Relaxed surfaces of Te3Lu (P-1)

Miller indices refer to the conventional cell with roughly a = 7.6 Å, b = 4.3 Å, c = 25.2 Å, alpha = 85.4°, beta = 83.5°, gamma = 90.1°. A slab's termination, or an adsorbate's site, needn't be the most stable one. Unless it was free, the lattice is the bulk crystal's, which may come from another functional.

A (001) slab (6 Lu and 18 Te atoms), relaxed in r2SCAN+D4:
24
Lattice="4.2905 0 0 -0.0132 7.5975 0 0 0 36.8233" pbc="T T F"
Te 1.142 1.125 7.61
Te 3.286 4.899 7.668
Lu 3.285 2.371 9.145
Lu 1.139 6.24 9.189
Te 1.137 3.664 11.104
Te 3.28 7.52 11.074
Lu 3.292 5.108 12.642
Te 1.131 6.408 14.295
Te 2.44 2.612 14.441
Te 1.093 4.504 16.39
Te 3.235 0.94 16.478
Te 0.912 1.956 18.419
Te 3.365 5.642 18.404
Te 1.043 6.657 20.345
Te 3.185 3.094 20.434
Te 1.837 4.986 22.382
Te 3.147 1.189 22.528
Lu 0.985 2.489 24.182
Te 0.998 0.077 25.749
Te 3.141 3.934 25.719
Lu 3.139 1.358 27.634
Lu 0.992 5.227 27.678
Te 0.992 2.699 29.155
Te 3.136 6.472 29.214
